Relaxed structures: P21/m ZrS3(001) on Ia-3 Lu2O3(110)

4 cells of ZrS3(001) on 1 of Lu2O3(110), with [1-20] along [1-1-1]; the film is strained by −0.4% and −0.4% in the plane and +0.5% along its normal. The learned potential PET-MAD placed the film on the substrate, for up to three pairs of terminations. DFT then relaxed up to 6 Å on each side of the interface, with the rest of the substrate held and the rest of the film rigid, and the same atoms of each slab alone.

The interface (40 Lu, 60 O, 72 S and 24 Zr atoms), relaxed in r2SCAN+rVV10:
196
Lattice="8.8676 0 0 -2.9559 8.3605 0 0 0 57.6" pbc="T T F"
O 0.826 4.126 7.187
O 3.718 2.289 7.27
Lu 4.181 0.213 7.417
O 6.438 5.718 7.409
O 2.374 6.754 7.428
Lu 1.488 2.146 7.591
Lu 4.46 6.322 7.628
O 2.187 0.006 7.81
O 8.203 1.874 7.778
Lu -1.201 4.028 7.769
Lu 1.667 5.172 8.859
O 5.08 7.588 9.14
O 5.077 0.771 9.198
O 3.911 5.049 9.17
Lu -1.661 7.018 9.188
Lu 4.254 2.891 9.274
O 6.369 3.281 9.436
O -0.438 5.22 9.425
Lu 7.225 1.225 9.533
O 1.996 2.998 9.469
O -0.718 8.261 10.789
O 1.968 6.208 10.867
Lu 4.228 6.411 10.916
O -0.435 2.232 11.061
Lu -1.466 4.191 11.133
Lu 1.472 8.357 11.148
O 6.359 6.129 11.208
Lu 1.685 1.959 11.361
O 3.935 2.155 11.367
O 6.63 0.071 11.473
Lu -1.282 7.177 12.719
O 6.361 3.132 12.795
O 3.927 5.407 12.803
O -0.449 5.082 12.88
Lu 7.586 1.322 12.959
O 1.985 3.361 13.038
Lu 1.674 5.503 12.959
O 0.832 0.77 13.123
O 0.832 7.595 13.115
Lu 4.238 3.274 13.199
O 3.788 8.356 14.449
Lu 7.194 4.319 14.529
O -2.252 6.504 14.534
O 3.659 1.77 14.684
Lu 1.478 2.09 14.769
Lu 4.434 6.27 14.769
O -0.704 2.41 14.854
O 2.252 6.037 15.004
Lu 1.674 8.222 15.009
O 5.079 4.185 15.089
Lu 7.586 0.906 16.339
O 2.123 3.41 16.415
O -0.832 4.946 16.423
O 0.971 0.819 16.5
Lu 4.238 2.858 16.579
Lu -1.674 7.038 16.579
O 5.463 1.048 16.743
O 4.941 7.134 16.735
O 0.449 7.459 16.658
Lu 1.282 5.364 16.819
Lu 1.282 2.229 18.149
O 5.208 4.094 18.069
O 7.896 2.046 18.154
O 2.507 6.411 18.304
Lu 4.434 0 18.389
Lu -1.478 4.18 18.389
O 3.405 1.95 18.474
Lu 4.63 6.132 18.629
O -1.985 6.315 18.624
O 0.703 4.267 18.709
O 0.97 1.206 20.036
Lu 4.641 3.008 19.951
O 0.433 7.305 20.025
O 5.465 0.898 20.117
Lu 7.581 1.324 20.175
Lu 1.689 5.498 20.184
O 4.942 7.543 20.272
O 6.761 3.434 20.372
O 3.797 4.959 20.357
Lu -1.7 7.45 20.407
O 3.627 2.282 21.711
O 0.859 4.139 21.692
Lu 4.227 0.105 21.755
O 6.598 5.958 21.941
Lu 1.461 2.059 22.027
Lu 4.39 6.28 22.088
O 2.232 6.574 22.069
O 8.145 1.841 22.218
Lu -1.292 4.045 22.328
O -0.843 8.34 22.363
Lu 1.685 4.973 23.481
O 5.058 0.759 23.611
O 3.851 4.889 23.557
Lu 4.195 2.834 23.678
Lu -1.699 7.001 23.667
O 5.148 7.646 23.677
O 6.349 3.164 23.804
Lu 7.051 1.135 23.855
O 2.01 2.877 23.934
O -0.358 5.413 23.905
S 2.177 6.225 26.348
S 8.111 2.019 26.408
S 6.289 5.757 26.414
S -0.8 8.291 26.38
S 3.364 1.604 26.467
S 0.405 3.719 26.499
S 5.095 4.081 26.468
S 3.375 7.903 26.488
Zr 1.275 1.803 28.016
Zr 7.177 3.889 28.007
Zr 4.231 5.976 27.999
Zr 1.271 8.054 27.999
S 5.704 1.794 28.909
S 2.75 3.891 28.909
S -0.207 5.977 28.902
S 5.71 8.067 28.906
S 2.754 0.746 29.879
S -0.211 2.836 29.886
S 5.706 4.939 29.885
S 2.745 7.018 29.877
Zr 7.184 0.751 30.783
Zr 4.228 2.841 30.783
Zr 1.272 4.931 30.783
Zr -1.684 7.021 30.783
S 5.105 0.944 32.348
S 2.15 3.034 32.348
S -0.806 5.124 32.348
S 5.105 7.214 32.348
S 0.379 0.544 32.368
S 6.291 2.634 32.368
S 3.335 4.724 32.368
S 0.379 6.814 32.368
S 6.977 0.459 35.429
S 2.832 0.863 35.406
S 4.021 2.549 35.429
S -0.124 2.953 35.406
S 1.065 4.639 35.429
S 5.787 5.043 35.406
S -1.891 6.729 35.429
S 2.832 7.134 35.406
Zr 4.899 0.651 36.994
Zr 1.943 2.741 36.994
Zr -1.013 4.831 36.994
Zr 4.899 6.922 36.994
S 0.464 0.654 37.897
S 6.376 2.744 37.897
S 3.42 4.834 37.897
S 0.464 6.924 37.897
S 3.42 1.697 38.868
S 0.464 3.787 38.868
S 6.376 5.877 38.868
S 3.42 7.967 38.868
Zr 7.854 1.698 39.773
Zr 4.898 3.788 39.773
Zr 1.942 5.879 39.773
Zr -1.014 7.969 39.773
S 5.775 1.891 41.338
S 2.819 3.981 41.338
S -0.136 6.072 41.338
S 5.775 8.162 41.338
S 1.049 1.491 41.359
S 6.96 3.581 41.359
S 4.005 5.672 41.359
S 1.049 7.762 41.359
S 7.647 1.406 44.419
S 3.502 1.811 44.397
S 4.691 3.496 44.419
S 0.546 3.901 44.397
S 1.735 5.586 44.419
S 6.457 5.991 44.397
S -1.221 7.676 44.419
S 3.502 8.081 44.397
Zr 5.569 1.599 45.984
Zr 2.613 3.689 45.984
Zr -0.343 5.779 45.984
Zr 5.569 7.869 45.984
S 1.134 1.599 46.899
S 7.046 3.689 46.899
S 4.09 5.779 46.899
S 1.134 7.869 46.899
S 7.048 0.556 47.851
S 4.092 2.646 47.851
S 1.136 4.736 47.851
S -1.82 6.826 47.851
Zr 2.613 0.557 48.769
Zr -0.343 2.647 48.769
Zr 5.569 4.738 48.769
Zr 2.613 6.828 48.769
S 0.534 0.756 50.338
S 6.446 2.846 50.338
S 3.49 4.936 50.338
S 0.534 7.027 50.338
S 4.684 0.351 50.353
S 1.728 2.441 50.353
S -1.228 4.531 50.353
S 4.684 6.622 50.353

The strained slab of P21/m ZrS3(001) alone (72 S and 24 Zr atoms), relaxed in r2SCAN+rVV10:
96
Lattice="8.8676 0 0 -2.9559 8.3605 0 0 0 38.4" pbc="T T F"
S 8.057 1.995 7.244
S 5.101 4.085 7.245
S 2.145 6.175 7.244
S -0.811 8.265 7.245
S 3.339 1.595 7.251
S 0.384 3.686 7.252
S 6.295 5.776 7.251
S 3.34 7.866 7.252
Zr 1.263 1.792 8.821
Zr 7.175 3.882 8.821
Zr 4.219 5.973 8.821
Zr 1.263 8.063 8.821
S 5.697 1.793 9.726
S 2.741 3.883 9.726
S -0.215 5.973 9.726
S 5.697 8.063 9.726
S 2.74 0.747 10.696
S -0.215 2.837 10.696
S 5.696 4.927 10.696
S 2.74 7.017 10.696
Zr 7.175 0.747 11.6
Zr 4.22 2.837 11.6
Zr 1.264 4.927 11.6
Zr -1.692 7.017 11.6
S 0.37 0.54 13.185
S 5.097 0.94 13.165
S 6.282 2.63 13.185
S 2.141 3.03 13.165
S 3.326 4.72 13.185
S -0.815 5.12 13.165
S 0.37 6.81 13.185
S 5.097 7.21 13.165
S 6.968 0.454 16.246
S 2.823 0.859 16.223
S 4.012 2.544 16.246
S -0.133 2.949 16.223
S 1.057 4.635 16.246
S 5.779 5.039 16.223
S -1.899 6.725 16.246
S 2.823 7.129 16.223
Zr 4.89 0.647 17.811
Zr 1.934 2.737 17.811
Zr -1.022 4.827 17.811
Zr 4.89 6.917 17.811
S 0.456 0.649 18.714
S 6.367 2.74 18.714
S 3.412 4.83 18.714
S 0.456 6.92 18.714
S 3.411 1.692 19.686
S 0.455 3.783 19.686
S 6.367 5.873 19.686
S 3.411 7.963 19.686
Zr 7.845 1.694 20.59
Zr 4.889 3.784 20.59
Zr 1.934 5.874 20.59
Zr -1.022 7.964 20.59
S 1.04 1.487 22.176
S 5.767 1.887 22.155
S 6.952 3.577 22.176
S 2.811 3.977 22.155
S 3.996 5.667 22.176
S -0.145 6.067 22.155
S 1.04 7.758 22.176
S 5.767 8.157 22.155
S 7.638 1.402 25.236
S 3.493 1.806 25.214
S 4.682 3.492 25.236
S 0.537 3.897 25.214
S 1.726 5.582 25.236
S 6.449 5.987 25.214
S -1.229 7.672 25.236
S 3.493 8.077 25.214
Zr 5.56 1.594 26.801
Zr 2.604 3.684 26.801
Zr -0.352 5.775 26.801
Zr 5.56 7.865 26.801
S 1.125 1.595 27.716
S 7.037 3.685 27.716
S 4.081 5.775 27.716
S 1.125 7.865 27.716
S 7.039 0.552 28.668
S 4.083 2.642 28.668
S 1.128 4.732 28.668
S -1.828 6.822 28.668
Zr 2.604 0.553 29.586
Zr -0.352 2.643 29.586
Zr 5.56 4.733 29.586
Zr 2.604 6.824 29.586
S 4.675 0.347 31.17
S 0.526 0.752 31.155
S 1.719 2.437 31.17
S 6.438 2.842 31.155
S -1.237 4.527 31.17
S 3.482 4.932 31.155
S 4.675 6.617 31.17
S 0.526 7.022 31.155

The interface (40 Lu, 60 O, 72 S and 24 Zr atoms), relaxed in r2SCAN+rVV10:
196
Lattice="8.8676 0 0 -2.9559 8.3605 0 0 0 57.6" pbc="T T F"
O 4.967 0.748 7.257
Lu 1.667 4.94 7.33
O 3.803 4.956 7.335
O 5.231 7.742 7.258
O -0.438 5.33 7.425
Lu 4.214 2.812 7.522
Lu -1.708 7.018 7.542
O 1.951 2.932 7.599
O 6.278 3.157 7.649
Lu 7.052 1.133 7.702
Lu 4.241 6.384 8.836
O -0.742 8.266 8.867
O 1.949 6.173 8.997
Lu -1.437 4.136 9.087
O -0.464 2.188 9.152
Lu 1.444 8.334 9.17
O 6.373 6.112 9.265
O 6.568 0.085 9.527
Lu 1.635 1.945 9.468
O 3.904 2.103 9.512
O 3.954 5.439 10.85
Lu -1.287 7.152 10.829
O 6.369 3.146 10.877
Lu 7.564 1.327 11.041
O -0.446 5.077 10.971
O 1.973 3.367 11.13
Lu 1.678 5.506 11.062
O 0.82 0.745 11.227
O 0.807 7.6 11.213
Lu 4.249 3.291 11.278
Lu 7.194 4.319 12.631
O -2.252 6.504 12.637
O 3.788 8.356 12.552
O 3.659 1.77 12.786
Lu 1.478 2.09 12.871
Lu 4.434 6.27 12.871
O -0.704 2.41 12.956
O 2.252 6.037 13.106
Lu 1.674 8.222 13.111
O 5.079 4.185 13.191
Lu 7.586 0.906 14.441
O 2.123 3.41 14.518
O -0.832 4.946 14.525
O 0.971 0.819 14.603
Lu 4.238 2.858 14.682
Lu -1.674 7.038 14.682
O 5.463 1.048 14.845
O 4.941 7.134 14.837
O 0.449 7.459 14.761
Lu 1.282 5.364 14.922
O 5.208 4.094 16.172
O 7.896 2.046 16.257
Lu 1.282 2.229 16.252
O 2.507 6.411 16.407
Lu 4.434 0 16.492
Lu -1.478 4.18 16.492
O 3.405 1.95 16.576
Lu 4.63 6.132 16.732
O -1.985 6.315 16.727
O 0.703 4.267 16.811
O 0.971 1.226 18.146
Lu 4.63 2.997 18.062
O 0.449 7.312 18.138
O 5.463 0.901 18.223
Lu 7.586 1.322 18.302
Lu 1.674 5.503 18.302
O 4.941 7.541 18.381
O 6.744 3.414 18.458
O 3.788 4.951 18.466
Lu -1.674 7.454 18.542
O 0.821 4.181 19.782
Lu 4.229 0.145 19.865
O 3.658 2.319 19.861
O 6.613 5.952 20.043
Lu 1.476 2.082 20.092
Lu 4.438 6.281 20.099
O 2.253 6.602 20.174
Lu -1.268 4.037 20.325
O 8.165 1.856 20.358
O -0.848 8.353 20.44
O 5.108 0.801 21.735
Lu 1.698 5.117 21.677
O 3.914 5.011 21.791
O 5.061 7.593 21.785
Lu 4.26 2.886 21.915
O 2.015 2.96 22.022
O 6.402 3.281 22.032
Lu -1.701 7.034 22.008
O -0.451 5.226 22.089
Lu 7.253 1.208 22.289
O 1.991 6.292 23.404
Lu 4.189 6.479 23.418
O -0.722 8.342 23.373
Lu 4.468 0.021 23.593
O -0.332 2.368 23.645
Lu -1.446 4.208 23.584
O 6.197 5.886 23.737
Lu 1.767 1.927 23.796
O 3.89 2.151 23.895
O 6.558 0.08 23.992
S 6.519 3.017 26.319
S 3.598 5.113 26.308
S -0.537 5.529 26.348
S 0.642 0.942 26.391
S 2.366 3.454 26.385
S 0.634 7.232 26.36
S 5.358 7.623 26.409
S 5.346 1.331 26.461
Zr 4.483 3.247 27.94
Zr 1.529 5.357 27.939
Zr -1.442 7.424 27.947
Zr 7.441 1.167 27.951
S 3.001 1.161 28.847
S 0.048 3.26 28.842
S 5.957 5.338 28.839
S 3.007 7.433 28.845
S 0.051 0.116 29.826
S 5.958 2.216 29.823
S 3 4.3 29.809
S 0.05 6.383 29.815
Zr 4.482 0.118 30.72
Zr 1.526 2.208 30.72
Zr -1.43 4.298 30.72
Zr 4.482 6.388 30.72
S 2.403 0.311 32.285
S 3.588 2.001 32.305
S -0.552 2.401 32.285
S 0.633 4.091 32.305
S 5.359 4.491 32.285
S 6.544 6.181 32.305
S 2.403 6.581 32.285
S 3.588 8.271 32.305
S 0.13 0.23 35.343
S 6.041 2.32 35.343
S 3.085 4.41 35.343
S 0.129 6.501 35.343
S 1.319 1.916 35.366
S 7.231 4.006 35.366
S 4.275 6.096 35.366
S 1.319 8.186 35.366
Zr 2.197 0.018 36.931
Zr 8.108 2.108 36.931
Zr 5.152 4.198 36.931
Zr 2.197 6.289 36.931
S 6.63 0.021 37.834
S 3.674 2.111 37.834
S 0.718 4.201 37.834
S 6.63 6.291 37.834
S 0.718 1.064 38.806
S 6.63 3.154 38.806
S 3.674 5.244 38.806
S 0.718 7.334 38.806
Zr 5.152 1.065 39.71
Zr 2.196 3.155 39.71
Zr -0.76 5.246 39.71
Zr 5.152 7.336 39.71
S 7.214 0.858 41.296
S 3.073 1.258 41.275
S 4.258 2.949 41.296
S 0.117 3.348 41.275
S 1.303 5.039 41.296
S 6.029 5.439 41.275
S -1.653 7.129 41.296
S 3.073 7.529 41.275
S 0.799 1.178 44.334
S 6.711 3.268 44.334
S 3.755 5.358 44.334
S 0.799 7.448 44.334
S 4.945 0.773 44.356
S 1.989 2.863 44.356
S -0.967 4.953 44.356
S 4.945 7.043 44.356
Zr 2.867 0.966 45.921
Zr -0.089 3.056 45.921
Zr 5.822 5.146 45.921
Zr 2.866 7.236 45.921
S 7.3 0.966 46.836
S 4.344 3.056 46.836
S 1.388 5.146 46.836
S -1.568 7.236 46.836
S 1.39 2.013 47.788
S 7.302 4.103 47.788
S 4.346 6.193 47.788
S 1.39 8.283 47.788
Zr 5.822 2.014 48.706
Zr 2.867 4.105 48.706
Zr -0.089 6.195 48.706
Zr 5.822 8.285 48.706
S 6.7 0.123 50.275
S 7.893 1.808 50.29
S 3.744 2.213 50.275
S 4.937 3.898 50.29
S 0.788 4.303 50.275
S 1.982 5.988 50.29
S -2.167 6.394 50.275
S -0.974 8.079 50.29
